Relaxed surfaces of PtTl (P63/mmc)

Miller indices refer to the conventional cell with roughly a = 4.3 Å, c = 5.6 Å. A slab's termination, or an adsorbate's site, needn't be the most stable one. Unless it was free, the lattice is the bulk crystal's, which may come from another functional.

A (11-20) slab (8 Pt and 8 Tl atoms), relaxed in RPBE:
16
Lattice="5.5943 0 0 0 7.6 0 0 0 20.9818" pbc="T T F"
Tl 4.196 2.45 7.234
Tl 1.399 5.15 7.234
Pt 0 0 7.251
Pt 2.797 0 7.251
Tl 1.399 1.23 9.377
Pt 0 3.8 9.398
Pt 2.797 3.8 9.398
Tl 4.196 6.37 9.377
Pt 0 0 11.584
Pt 2.797 0 11.584
Tl 4.196 2.57 11.605
Tl 1.399 5.03 11.605
Tl 1.399 1.35 13.748
Pt 0 3.8 13.731
Pt 2.797 3.8 13.731
Tl 4.196 6.25 13.748

A (11-20) slab with H added as an adsorbate (1 H, 8 Pt and 8 Tl atoms), relaxed in RPBE with the first 8 atoms held:
17
Lattice="5.5943 0 0 0 7.6 0 0 0 20.9818" pbc="T T F"
Pt 0 0 6.001
Pt 2.797 0 6.001
Tl 4.196 2.45 5.984
Tl 1.399 5.15 5.984
Tl 1.399 1.23 8.127
Pt 0 3.8 8.148
Pt 2.797 3.8 8.148
Tl 4.196 6.37 8.127
Pt 0 0.026 10.325
Pt 2.796 0.027 10.325
Tl 4.196 2.576 10.336
Tl 1.399 5.057 10.324
Tl 1.397 1.341 12.527
Pt 2.844 3.836 12.509
Pt 5.548 3.837 12.51
Tl 4.194 6.319 12.503
H 1.398 4.287 13.378

A (11-20) slab with H added as an adsorbate (1 H, 8 Pt and 8 Tl atoms), relaxed in RPBE with the first 8 atoms held:
17
Lattice="5.5943 0 0 0 7.6 0 0 0 20.9818" pbc="T T F"
Pt 0 0 6.001
Pt 2.797 0 6.001
Tl 4.196 2.45 5.984
Tl 1.399 5.15 5.984
Tl 1.399 1.23 8.127
Pt 0 3.8 8.148
Pt 2.797 3.8 8.148
Tl 4.196 6.37 8.127
Pt 0 0 10.346
Pt 2.797 0 10.308
Tl 4.187 2.538 10.333
Tl 1.408 5.062 10.333
Tl 1.43 1.313 12.541
Pt 2.797 3.8 12.454
Tl 4.165 6.287 12.541
Pt 0 3.8 12.582
H 0 3.8 14.145

A (11-20) slab with CO added as an adsorbate (1 C, 1 O, 8 Pt and 8 Tl atoms), relaxed in RPBE with the first 8 atoms held:
18
Lattice="5.5943 0 0 0 7.6 0 0 0 20.9818" pbc="T T F"
Pt 0 0 6.001
Pt 2.797 0 6.001
Tl 4.196 2.45 5.984
Tl 1.399 5.15 5.984
Tl 1.399 1.23 8.127
Pt 0 3.8 8.148
Pt 2.797 3.8 8.148
Tl 4.196 6.37 8.127
Tl 4.196 2.525 10.317
Tl 1.399 5.025 10.35
Pt 0 7.573 10.327
Pt 2.797 7.573 10.327
Tl 1.398 1.184 12.585
Tl 4.195 6.351 12.614
Pt 0.052 3.735 12.676
Pt 2.745 3.736 12.676
C 4.196 3.204 13.96
O 4.196 2.754 15.059
